Relaxed structures from a DFT study of Pd on Te's site in free-standing monolayer 2H-MoTe2

They can include metastable forms and reference structures, such as a clean host or a free molecule. Learned potentials proposed many of the starting structures, and made any amorphous part.

A slab (Mo36PdTe71), relaxed in HSE06:
108
Lattice="21.0747 0 0 -10.5374 18.2512 0 0 0 20" pbc="T T F"
Te 0 2.029 8.154
Te 3.513 2.047 8.172
Te 7.027 2.035 8.246
Te 14.048 2.035 8.246
Te 17.562 2.047 8.172
Te -1.772 5.063 8.172
Te 1.771 5.063 8.172
Te -3.518 8.113 8.246
Te 3.517 8.113 8.246
Te -7.028 14.193 8.247
Te 7.028 14.193 8.247
Te -8.796 17.23 8.173
Te 8.796 17.23 8.173
Te 10.537 2.033 8.274
Te 5.267 5.071 8.264
Te 8.782 5.074 8.264
Te 12.292 5.074 8.264
Te 15.808 5.071 8.264
Te 0 8.105 8.255
Te 7.027 8.114 8.265
Te 10.537 8.114 8.281
Te 14.047 8.114 8.265
Te -5.272 11.154 8.275
Te -1.758 11.155 8.253
Te 1.758 11.155 8.253
Te 5.272 11.154 8.275
Te 8.782 11.154 8.265
Te 12.292 11.154 8.265
Te -3.514 14.196 8.252
Te 0 14.197 8.267
Te 3.514 14.196 8.252
Te 10.537 14.199 8.264
Te -5.276 17.243 8.254
Te -1.756 17.241 8.252
Te 1.756 17.241 8.252
Te 5.276 17.243 8.254
Mo 0 0.017 9.931
Mo -1.744 3.036 9.93
Mo 1.743 3.036 9.93
Mo 3.451 0.038 9.985
Mo 7.026 0.015 10.034
Mo 14.049 0.015 10.034
Mo 17.624 0.038 9.985
Mo 5.242 3.018 10.022
Mo 15.833 3.018 10.022
Mo 0 6.013 9.985
Mo -3.477 6.076 10.023
Mo 3.477 6.076 10.023
Mo -1.768 9.122 10.035
Mo 1.768 9.122 10.035
Mo -3.504 12.174 10.047
Mo 0 12.156 10.044
Mo 3.505 12.174 10.047
Mo -8.773 15.246 10.023
Mo -5.28 15.204 10.035
Mo -1.768 15.218 10.044
Mo 1.768 15.218 10.044
Mo 5.28 15.204 10.034
Mo 8.773 15.246 10.023
Mo 0 18.244 10.047
Mo 8.765 3.049 10.051
Mo 12.309 3.049 10.051
Mo 7.028 6.087 10.051
Mo 10.537 6.077 10.059
Mo 14.046 6.087 10.051
Mo 5.265 9.111 10.051
Mo 8.774 9.132 10.06
Mo 12.301 9.132 10.06
Mo 15.81 9.111 10.052
Mo 7.037 12.18 10.052
Mo 10.537 12.166 10.051
Mo 14.038 12.18 10.052
Pd 0 2.029 11.702
Te 3.414 2.031 11.784
Te 6.994 2.03 11.828
Te 10.537 2.029 11.827
Te 14.08 2.03 11.828
Te 17.661 2.031 11.784
Te -1.709 4.986 11.783
Te 1.709 4.986 11.783
Te 5.242 5.057 11.806
Te 8.773 5.068 11.846
Te 12.301 5.068 11.846
Te 15.833 5.056 11.806
Te -3.497 8.087 11.829
Te 0 8.059 11.782
Te 3.497 8.087 11.829
Te 7.018 8.108 11.846
Te 10.537 8.113 11.841
Te 14.057 8.108 11.846
Te -1.754 11.143 11.832
Te 1.754 11.143 11.832
Te -5.268 11.156 11.827
Te 5.268 11.156 11.827
Te 8.782 11.164 11.846
Te 12.293 11.164 11.846
Te -7.04 14.223 11.829
Te -3.522 14.205 11.832
Te 0 14.198 11.821
Te 3.522 14.205 11.832
Te 7.04 14.223 11.829
Te 10.537 14.228 11.807
Te -1.768 17.244 11.831
Te 1.768 17.244 11.831
Te -8.832 17.324 11.784
Te -5.315 17.267 11.782
Te 5.315 17.267 11.782
Te 8.832 17.324 11.784

A slab (Mo36PdTe71, charge -1, net moment 1 μB), relaxed in HSE06:
108
Lattice="21.0747 0 0 -10.5374 18.2512 0 0 0 20" pbc="T T F"
Te 3.569 2.015 8.142
Te 17.506 2.015 8.142
Te 7.048 2.02 8.248
Te 14.027 2.02 8.248
Te 0 2.067 8.208
Te -1.767 5.081 8.204
Te 1.767 5.082 8.204
Te -8.796 17.242 8.198
Te 8.796 17.242 8.198
Te 10.537 2.022 8.277
Te 5.27 5.062 8.273
Te 8.785 5.069 8.27
Te 12.289 5.069 8.27
Te 15.805 5.062 8.273
Te -3.517 8.117 8.26
Te 0 8.128 8.252
Te 3.517 8.117 8.26
Te 7.026 8.112 8.28
Te 10.537 8.114 8.292
Te 14.049 8.112 8.28
Te -5.273 11.156 8.288
Te -1.759 11.157 8.269
Te 1.759 11.157 8.269
Te 5.274 11.156 8.288
Te 8.784 11.157 8.281
Te 12.291 11.157 8.281
Te -7.029 14.195 8.262
Te -3.51 14.19 8.264
Te 0 14.191 8.277
Te 3.511 14.19 8.264
Te 7.029 14.195 8.262
Te 10.537 14.207 8.285
Te -5.265 17.23 8.267
Te -1.75 17.228 8.259
Te 1.75 17.228 8.259
Te 5.266 17.23 8.267
Mo 1.872 3.004 9.928
Mo 19.203 3.004 9.928
Mo 0 0.023 9.96
Mo 3.475 0.03 10
Mo 7.041 0.004 10.041
Mo 14.033 0.004 10.041
Mo 17.6 0.031 10
Mo 5.266 2.991 10.023
Mo 15.809 2.991 10.023
Mo -3.495 6.085 10.032
Mo 0 6.089 10.01
Mo 3.496 6.085 10.032
Mo -1.761 9.129 10.049
Mo 1.761 9.129 10.049
Mo -5.27 15.194 10.048
Mo 5.27 15.194 10.048
Mo -8.767 15.251 10.041
Mo 8.768 15.251 10.041
Mo 8.777 3.041 10.056
Mo 12.298 3.041 10.056
Mo 7.035 6.078 10.057
Mo 10.537 6.073 10.066
Mo 14.04 6.078 10.057
Mo -5.264 9.117 10.064
Mo 5.265 9.117 10.064
Mo 8.775 9.132 10.071
Mo 12.3 9.132 10.071
Mo -3.506 12.174 10.061
Mo 0 12.159 10.058
Mo 3.506 12.174 10.061
Mo 7.037 12.182 10.066
Mo 10.537 12.169 10.067
Mo 14.038 12.182 10.066
Mo -1.763 15.21 10.055
Mo 1.763 15.21 10.055
Mo 0 18.234 10.054
Pd 0 2.125 11.602
Te 3.473 2.011 11.824
Te 7.012 2.02 11.834
Te 10.537 2.02 11.834
Te 14.063 2.02 11.834
Te 17.601 2.011 11.824
Te -1.723 4.979 11.773
Te 1.724 4.979 11.773
Te 5.247 5.039 11.804
Te 15.828 5.039 11.804
Te -3.498 8.087 11.839
Te 0 8.09 11.82
Te 3.499 8.087 11.839
Te 10.537 8.109 11.849
Te -1.756 11.146 11.845
Te 1.756 11.146 11.845
Te -5.269 11.156 11.841
Te 5.269 11.156 11.841
Te -7.037 14.224 11.843
Te -3.517 14.201 11.846
Te 0 14.194 11.836
Te 3.517 14.2 11.846
Te 7.037 14.224 11.843
Te 10.537 14.236 11.82
Te -1.762 17.235 11.842
Te 1.762 17.235 11.842
Te -8.822 17.332 11.8
Te -5.299 17.255 11.793
Te 5.299 17.255 11.793
Te 8.822 17.332 11.8
Te 8.777 5.061 11.851
Te 12.298 5.061 11.851
Te 7.017 8.101 11.851
Te 14.057 8.101 11.851
Te 8.783 11.163 11.858
Te 12.292 11.163 11.858

A slab (Mo36PdTe71, charge +1, net moment 1 μB), relaxed in rev-vdW-DF2:
108
Lattice="21.2289 0 0 -10.6145 18.3848 0 0 0 20" pbc="T T F"
Te -0.001 2.042 8.137
Te 3.54 2.057 8.141
Te 17.689 2.056 8.141
Te -1.782 5.105 8.137
Te 1.783 5.101 8.141
Te -8.853 17.353 8.136
Te 8.856 17.355 8.14
Te 7.079 2.048 8.217
Te 10.614 2.046 8.239
Te 14.15 2.048 8.218
Te 5.302 5.104 8.232
Te 8.846 5.109 8.236
Te 12.382 5.108 8.236
Te 15.925 5.104 8.231
Te -3.543 8.171 8.217
Te 0 8.161 8.225
Te 3.544 8.171 8.217
Te 7.078 8.171 8.236
Te 10.613 8.17 8.242
Te 14.15 8.172 8.235
Te -5.31 11.233 8.237
Te -1.77 11.235 8.225
Te 1.772 11.234 8.225
Te 5.309 11.233 8.239
Te 8.845 11.234 8.236
Te 12.383 11.233 8.235
Te -7.079 14.295 8.218
Te -3.539 14.298 8.225
Te 0.001 14.299 8.233
Te 3.541 14.299 8.226
Te 7.08 14.295 8.218
Te 10.613 14.304 8.231
Te -5.316 17.369 8.224
Te -1.769 17.367 8.225
Te 1.77 17.366 8.226
Te 5.315 17.368 8.226
Mo -1.775 3.072 9.928
Mo 1.77 3.065 9.93
Mo -10.61 18.374 9.927
Mo 3.476 0.035 9.983
Mo 7.073 0.013 10.03
Mo 14.156 0.015 10.031
Mo 17.751 0.034 9.986
Mo 5.279 3.036 10.017
Mo 15.951 3.037 10.018
Mo 8.834 3.066 10.045
Mo 12.393 3.064 10.045
Mo -3.502 6.115 10.016
Mo 0 6.056 9.984
Mo 3.499 6.118 10.017
Mo 7.074 6.127 10.044
Mo 14.154 6.128 10.043
Mo -5.302 9.183 10.044
Mo -1.778 9.185 10.03
Mo 1.778 9.183 10.03
Mo 5.303 9.182 10.045
Mo 0.002 12.249 10.039
Mo -7.082 12.265 10.044
Mo -3.537 12.257 10.041
Mo 3.536 12.259 10.042
Mo 7.081 12.265 10.045
Mo 10.615 12.259 10.043
Mo -5.318 15.317 10.029
Mo -1.775 15.326 10.039
Mo 1.776 15.324 10.04
Mo 5.321 15.317 10.031
Mo -8.839 15.36 10.016
Mo 8.838 15.361 10.018
Mo 0.002 18.382 10.042
Mo 10.615 6.126 10.052
Mo 8.844 9.194 10.052
Mo 12.383 9.192 10.051
Pd -0.013 2.034 11.639
Te 3.443 2.045 11.809
Te 7.047 2.044 11.847
Te 14.182 2.046 11.848
Te 17.787 2.047 11.811
Te -1.724 5.027 11.811
Te 1.724 5.023 11.81
Te 5.278 5.09 11.825
Te 15.948 5.091 11.826
Te -3.525 8.144 11.845
Te 0 8.117 11.806
Te 3.525 8.144 11.847
Te -1.768 11.224 11.849
Te 1.769 11.222 11.849
Te -7.093 14.325 11.845
Te -3.547 14.306 11.849
Te 0 14.299 11.845
Te 7.094 14.324 11.847
Te 10.615 14.331 11.826
Te -8.892 17.442 11.812
Te -5.354 17.39 11.806
Te -1.781 17.37 11.849
Te 1.781 17.369 11.85
Te 5.353 17.39 11.808
Te 8.897 17.446 11.811
Te 10.613 2.042 11.851
Te 8.838 5.104 11.861
Te 12.391 5.104 11.86
Te 7.07 8.166 11.861
Te 10.613 8.17 11.864
Te 14.159 8.167 11.86
Te -5.307 11.235 11.851
Te 5.306 11.235 11.852
Te 8.846 11.243 11.86
Te 12.383 11.242 11.86
Te 3.549 14.307 11.85

A slab (Mo36PdTe71), relaxed in rev-vdW-DF2:
108
Lattice="21.2289 0 0 -10.6145 18.3848 0 0 0 20" pbc="T T F"
Te 0 2.042 8.131
Te 3.541 2.057 8.15
Te -1.784 5.101 8.15
Te 1.783 5.102 8.149
Te -8.856 17.353 8.149
Te 8.856 17.353 8.149
Te 7.079 2.047 8.227
Te 14.149 2.047 8.226
Te 17.687 2.057 8.15
Te 5.304 5.105 8.242
Te 8.846 5.108 8.245
Te 12.382 5.108 8.245
Te 15.924 5.105 8.242
Te -3.543 8.171 8.227
Te 0 8.162 8.234
Te 3.543 8.171 8.226
Te 7.078 8.171 8.245
Te 14.151 8.171 8.245
Te -1.77 11.234 8.234
Te 1.771 11.234 8.234
Te 8.846 11.234 8.245
Te 12.383 11.234 8.245
Te -7.078 14.295 8.227
Te -3.539 14.298 8.234
Te 0 14.299 8.247
Te 3.54 14.298 8.234
Te 7.078 14.295 8.227
Te 10.615 14.303 8.242
Te -5.314 17.368 8.235
Te -1.769 17.365 8.234
Te 1.768 17.365 8.234
Te 5.314 17.367 8.235
Te 10.614 2.046 8.253
Te 10.614 8.171 8.257
Te -5.309 11.234 8.253
Te 5.31 11.234 8.253
Mo 0 0.007 9.93
Mo -1.762 3.06 9.932
Mo 1.762 3.06 9.931
Mo 3.477 0.035 9.989
Mo 7.076 0.013 10.038
Mo 14.153 0.013 10.038
Mo 17.75 0.035 9.989
Mo 5.28 3.037 10.024
Mo 15.948 3.038 10.024
Mo -3.503 6.118 10.024
Mo -0.001 6.058 9.989
Mo 3.501 6.118 10.024
Mo -1.78 9.185 10.038
Mo 1.78 9.185 10.038
Mo 0 12.245 10.048
Mo -5.318 15.315 10.038
Mo -1.778 15.326 10.048
Mo 1.779 15.326 10.048
Mo 5.318 15.315 10.038
Mo -8.835 15.357 10.025
Mo 8.836 15.357 10.024
Mo 8.831 3.067 10.054
Mo 12.397 3.067 10.054
Mo 7.076 6.129 10.053
Mo 10.614 6.122 10.061
Mo 14.152 6.129 10.053
Mo 5.303 9.179 10.054
Mo 8.84 9.196 10.061
Mo 12.389 9.196 10.061
Mo 15.926 9.179 10.054
Mo -3.532 12.26 10.051
Mo 3.532 12.26 10.05
Mo 7.086 12.267 10.054
Mo 10.615 12.256 10.053
Mo 14.144 12.267 10.054
Mo 0 18.378 10.05
Pd 0 2.041 11.663
Te 3.439 2.046 11.811
Te 17.788 2.046 11.811
Te -1.723 5.02 11.811
Te 1.721 5.02 11.811
Te 5.279 5.091 11.831
Te 15.949 5.091 11.831
Te 0 8.116 11.81
Te 0 14.299 11.849
Te 10.615 14.332 11.831
Te -8.897 17.448 11.811
Te -5.354 17.391 11.81
Te 5.354 17.39 11.81
Te 8.897 17.448 11.81
Te 7.045 2.044 11.854
Te 10.614 2.042 11.855
Te 14.183 2.044 11.854
Te 8.837 5.104 11.869
Te 12.391 5.104 11.869
Te -3.524 8.143 11.853
Te 3.524 8.143 11.854
Te 7.069 8.166 11.869
Te 10.614 8.171 11.867
Te 14.16 8.166 11.869
Te -5.306 11.236 11.855
Te -1.767 11.222 11.857
Te 1.768 11.222 11.857
Te 5.306 11.236 11.855
Te 8.846 11.244 11.869
Te 12.383 11.244 11.869
Te -7.092 14.326 11.854
Te -3.548 14.307 11.857
Te 3.548 14.307 11.857
Te 7.093 14.326 11.854
Te -1.781 17.368 11.857
Te 1.781 17.368 11.857

A slab (Mo36PdTe71, charge -1, net moment 1 μB), relaxed in rev-vdW-DF2:
108
Lattice="21.2289 0 0 -10.6145 18.3848 0 0 0 20" pbc="T T F"
Te 3.582 2.039 8.124
Te 17.647 2.039 8.124
Te 7.096 2.039 8.222
Te 14.133 2.039 8.222
Te 0 2.076 8.176
Te -1.78 5.113 8.167
Te 1.781 5.113 8.167
Te 5.307 5.102 8.249
Te 8.849 5.109 8.246
Te 12.381 5.109 8.246
Te 15.922 5.102 8.249
Te -3.543 8.174 8.234
Te 0 8.169 8.24
Te 3.543 8.174 8.234
Te -1.771 11.235 8.241
Te 1.77 11.235 8.241
Te -7.078 14.304 8.236
Te -3.536 14.295 8.237
Te 3.535 14.295 8.237
Te 7.078 14.304 8.236
Te -8.856 17.37 8.166
Te -5.305 17.362 8.241
Te -1.764 17.356 8.233
Te 1.763 17.356 8.233
Te 5.305 17.362 8.241
Te 8.855 17.37 8.166
Te 10.614 2.041 8.253
Te 7.078 8.175 8.253
Te 10.615 8.178 8.267
Te 14.151 8.175 8.253
Te -5.311 11.238 8.264
Te 5.311 11.238 8.264
Te 8.848 11.244 8.256
Te 12.381 11.244 8.256
Te 0 14.294 8.252
Te 10.614 14.319 8.259
Mo 1.865 3.046 9.926
Mo 19.364 3.046 9.926
Mo 0 0.017 9.954
Mo 3.5 0.04 9.996
Mo 7.092 0.008 10.038
Mo 14.137 0.008 10.038
Mo 17.729 0.04 9.996
Mo 5.301 3.015 10.019
Mo 15.928 3.015 10.019
Mo -3.508 6.125 10.029
Mo 0 6.089 10.006
Mo 3.508 6.125 10.029
Mo -1.777 9.193 10.046
Mo 1.777 9.193 10.046
Mo -5.306 15.31 10.044
Mo 5.306 15.31 10.044
Mo -8.829 15.369 10.036
Mo 8.829 15.369 10.036
Mo 8.838 3.066 10.053
Mo 12.391 3.066 10.053
Mo 7.084 6.127 10.054
Mo 10.615 6.122 10.063
Mo 14.145 6.127 10.054
Mo -5.303 9.183 10.061
Mo 5.303 9.182 10.061
Mo 8.839 9.203 10.069
Mo 12.39 9.203 10.069
Mo 0 12.245 10.055
Mo -7.087 12.275 10.063
Mo -3.528 12.264 10.058
Mo 3.528 12.264 10.058
Mo 7.086 12.275 10.063
Mo 10.614 12.267 10.063
Mo -1.776 15.323 10.051
Mo 1.776 15.323 10.051
Mo 0 18.371 10.051
Pd 0.001 2.111 11.573
Te 3.481 2.036 11.837
Te 17.747 2.036 11.837
Te -1.734 5.011 11.805
Te 1.734 5.011 11.805
Te 5.283 5.079 11.821
Te 15.946 5.079 11.821
Te 0 8.13 11.825
Te 10.614 14.349 11.838
Te -5.339 17.387 11.811
Te 5.339 17.387 11.811
Te -8.885 17.464 11.822
Te 8.885 17.463 11.822
Te 7.06 2.038 11.854
Te 10.614 2.037 11.853
Te 14.169 2.038 11.854
Te 8.84 5.101 11.87
Te 12.39 5.101 11.87
Te -3.523 8.144 11.859
Te 3.523 8.144 11.859
Te 7.069 8.164 11.872
Te 10.614 8.173 11.869
Te 14.16 8.164 11.872
Te -5.306 11.239 11.859
Te -1.767 11.224 11.865
Te 1.767 11.224 11.865
Te 5.306 11.239 11.859
Te 8.847 11.251 11.876
Te 12.382 11.251 11.876
Te -7.087 14.334 11.861
Te -3.542 14.306 11.865
Te 0 14.298 11.853
Te 3.542 14.306 11.865
Te 7.087 14.333 11.861
Te -1.776 17.364 11.86
Te 1.775 17.364 11.86

A slab (Mo36PdTe71, charge -2, net moment 2 μB), relaxed in rev-vdW-DF2:
108
Lattice="21.2289 0 0 -10.6145 18.3848 0 0 0 20" pbc="T T F"
Te 3.568 2.034 8.137
Te 17.664 2.034 8.139
Te -1.774 5.134 8.14
Te 1.777 5.138 8.137
Te -8.825 17.346 8.14
Te 8.824 17.344 8.139
Te 0.003 2.044 8.201
Te 7.089 2.037 8.222
Te 14.142 2.037 8.223
Te 5.297 5.101 8.248
Te 8.845 5.106 8.245
Te 12.386 5.106 8.245
Te 15.934 5.101 8.248
Te -3.538 8.184 8.223
Te 0.001 8.182 8.234
Te 3.54 8.185 8.222
Te 7.076 8.171 8.245
Te 14.155 8.171 8.245
Te -1.767 11.245 8.229
Te 1.768 11.245 8.229
Te 8.846 11.237 8.245
Te 12.384 11.237 8.246
Te -7.066 14.293 8.223
Te -3.529 14.296 8.229
Te 0 14.3 8.245
Te 3.53 14.296 8.229
Te 7.066 14.292 8.223
Te 10.615 14.313 8.249
Te -5.297 17.358 8.235
Te -1.761 17.358 8.229
Te 1.762 17.358 8.229
Te 5.298 17.358 8.234
Te 10.615 2.041 8.254
Te 10.615 8.171 8.262
Te -5.305 11.237 8.255
Te 5.306 11.237 8.254
Mo 1.856 3.115 9.921
Mo 19.379 3.109 9.922
Mo 10.612 18.291 9.923
Mo 3.511 0.017 9.993
Mo 7.096 0 10.035
Mo 14.134 0 10.034
Mo 17.718 0.016 9.993
Mo 5.296 3.017 10.018
Mo 15.936 3.017 10.018
Mo -3.49 6.14 10.018
Mo 0.002 6.096 9.993
Mo 3.491 6.142 10.017
Mo 7.077 6.129 10.047
Mo 14.154 6.128 10.047
Mo -1.778 9.209 10.035
Mo 1.779 9.21 10.034
Mo -3.523 12.265 10.049
Mo 0 12.251 10.046
Mo 3.523 12.266 10.048
Mo 10.615 12.257 10.048
Mo -5.297 15.305 10.035
Mo -1.774 15.324 10.046
Mo 1.775 15.324 10.046
Mo 5.297 15.305 10.034
Mo -8.811 15.357 10.018
Mo 8.811 15.357 10.018
Mo 0.001 18.368 10.048
Mo 8.835 3.065 10.051
Mo 12.395 3.065 10.051
Mo 10.615 6.117 10.059
Mo -5.301 9.183 10.051
Mo 5.303 9.183 10.051
Mo 8.836 9.198 10.059
Mo 12.394 9.198 10.059
Mo -7.081 12.267 10.052
Mo 7.083 12.266 10.051
Pd 0.009 2.048 11.481
Te 3.461 2.039 11.816
Te 7.053 2.035 11.849
Te 10.615 2.038 11.848
Te 14.177 2.035 11.849
Te 17.769 2.037 11.816
Te -1.724 5.04 11.815
Te 1.727 5.043 11.816
Te 5.267 5.083 11.808
Te 15.964 5.083 11.809
Te 0.001 8.142 11.806
Te -3.518 8.154 11.849
Te 3.52 8.155 11.849
Te -5.302 11.238 11.848
Te 5.303 11.238 11.848
Te -7.081 14.325 11.849
Te 0 14.3 11.847
Te 7.082 14.324 11.849
Te 10.615 14.348 11.809
Te -8.881 17.436 11.816
Te -5.332 17.379 11.806
Te 5.333 17.378 11.806
Te 8.879 17.434 11.816
Te 8.834 5.102 11.863
Te 12.396 5.102 11.863
Te 7.066 8.164 11.863
Te 10.615 8.171 11.858
Te 14.164 8.163 11.863
Te -1.765 11.231 11.858
Te 1.766 11.232 11.858
Te 8.847 11.249 11.863
Te 12.382 11.249 11.863
Te -3.539 14.305 11.858
Te 3.54 14.304 11.858
Te -1.773 17.362 11.858
Te 1.775 17.362 11.858
